Relaxed crystal structures

HgIrF6 (R-3), relaxed in r2SCAN:
{"group": "R-3", "cell": {"a": 5.167, "c": 14.839}, "sites": [["Hg", "3a", 0, 0, 0], ["Ir", "3b", 0, 0, 0.5], ["F", "18f", 0.0257, 0.3149, 0.4228]]}

AgIrF7 (Imma), relaxed in r2SCAN:
{"group": "Imma", "cell": {"a": 7.832, "b": 11.691, "c": 6.546}, "sites": [["Ag", "4c", 0.25, 0.25, 0.25], ["Ir", "4b", 0, 0, 0.5], ["F", "4e", 0, 0.25, 0.1663], ["F", "8h", 0, 0.5045, 0.782], ["F", "16j", 0.1718, 0.3855, 0.5052]]}

IrF5 (Cmc21), relaxed in r2SCAN:
{"group": "Cmc2_1", "cell": {"a": 8.746, "b": 7.848, "c": 5.656}, "sites": [["Ir", "4a", 0, 0.1627, 0], ["F", "4a", 0, -0.0633, 0.1699], ["F", "4a", 0, 0.2693, 0.2917], ["F", "4a", 0, 0.3692, -0.158], ["F", "8b", 0.2098, 0.1494, -0.0039]]}

RbIrF7 (P312), relaxed in r2SCAN:
{"group": "P312", "cell": {"a": 4.89, "c": 7.16}, "sites": [["Rb", "1a", 0, 0, 0], ["Ir", "1d", "1/3", "2/3", 0.5], ["F", "1c", "1/3", "2/3", 0], ["F", "6l", 0.0246, 0.3582, 0.3486]]}

RbIrF7 (R3), relaxed in r2SCAN:
{"group": "R3", "cell": {"a": 4.888, "c": 21.618}, "sites": [["Ir", "3a", 0, 0, 0], ["Rb", "3a", 0, 0, 0.4997], ["F", "3a", 0, 0, 0.1617], ["F", "9b", 0.3069, 0.308, 0.0504], ["F", "9b", -0.3073, -0.3099, -0.0504]]}

KIrF7 (R3), relaxed in r2SCAN:
{"group": "R3", "cell": {"a": 4.794, "c": 20.873}, "sites": [["Ir", "3a", 0, 0, 0], ["K", "3a", 0, 0, 0.4999], ["F", "3a", 0, 0, 0.1651], ["F", "9b", 0.3106, 0.3145, 0.0526], ["F", "9b", -0.3104, -0.3167, -0.0524]]}

RbIrF8 (C2), relaxed in r2SCAN:
{"group": "C2", "cell": {"a": 5.237, "b": 8.12, "c": 7.375, "beta": 92.37}, "sites": [["Rb", "2a", 0, 0, 0], ["Ir", "2b", 0, 0.3808, 0.5], ["F", "2a", 0, 0.3752, 0], ["F", "2a", 0, 0.6163, 0], ["F", "4c", 0.1475, 0.2211, 0.6494], ["F", "4c", 0.1518, 0.5403, 0.6469], ["F", "4c", 0.2142, 0.8805, 0.6397]]}

RbIrF7 (P-1), relaxed in r2SCAN:
{"group": "P-1", "cell": {"a": 4.877, "b": 9.338, "c": 7.781, "alpha": 54.15, "beta": 88.49, "gamma": 81.94}, "sites": [["Rb", "2i", 0.0987, 0.2397, -0.0669], ["Ir", "2i", 0.6412, 0.288, 0.3982], ["F", "2i", 0.6337, 0.0815, -0.0324], ["F", "2i", 0.3379, 0.235, 0.5646], ["F", "2i", 0.9408, 0.3485, 0.2228], ["F", "2i", 0.7702, 0.3964, 0.5139], ["F", "2i", 0.5173, 0.1851, 0.2758], ["F", "2i", 0.8534, 0.0728, 0.6085], ["F", "2i", 0.4363, 0.5086, 0.1847]]}

Rb2Ir2F13 (P-1), relaxed in r2SCAN:
{"group": "P-1", "cell": {"a": 7.945, "b": 10.018, "c": 9.045, "alpha": 57.11, "beta": 96.8, "gamma": 77.26}, "sites": [["Rb", "2i", 0.2364, 0.4573, 0.1736], ["Rb", "2i", 0.269, 0.9884, 0.1904], ["Ir", "2i", 0.2716, 0.98, 0.6965], ["Ir", "2i", 0.2892, 0.4856, 0.6821], ["F", "2i", 0.0521, 0.0857, 0.7112], ["F", "2i", 0.0702, 0.6052, 0.675], ["F", "2i", 0.0915, 0.3089, 0.0389], ["F", "2i", 0.1606, 0.0371, 0.4669], ["F", "2i", 0.1822, 0.5386, 0.4533], ["F", "2i", 0.2291, 0.7756, 0.823], ["F", "2i", 0.2311, 0.2891, 0.8032], ["F", "2i", 0.322, 0.1826, 0.5747], ["F", "2i", 0.3537, 0.6814, 0.5643], ["F", "2i", 0.3885, 0.9281, 0.9243], ["F", "2i", 0.401, 0.4352, 0.9087], ["F", "2i", 0.4867, 0.6342, 0.3075], ["F", "2i", 0.4951, 0.8717, 0.6892]]}
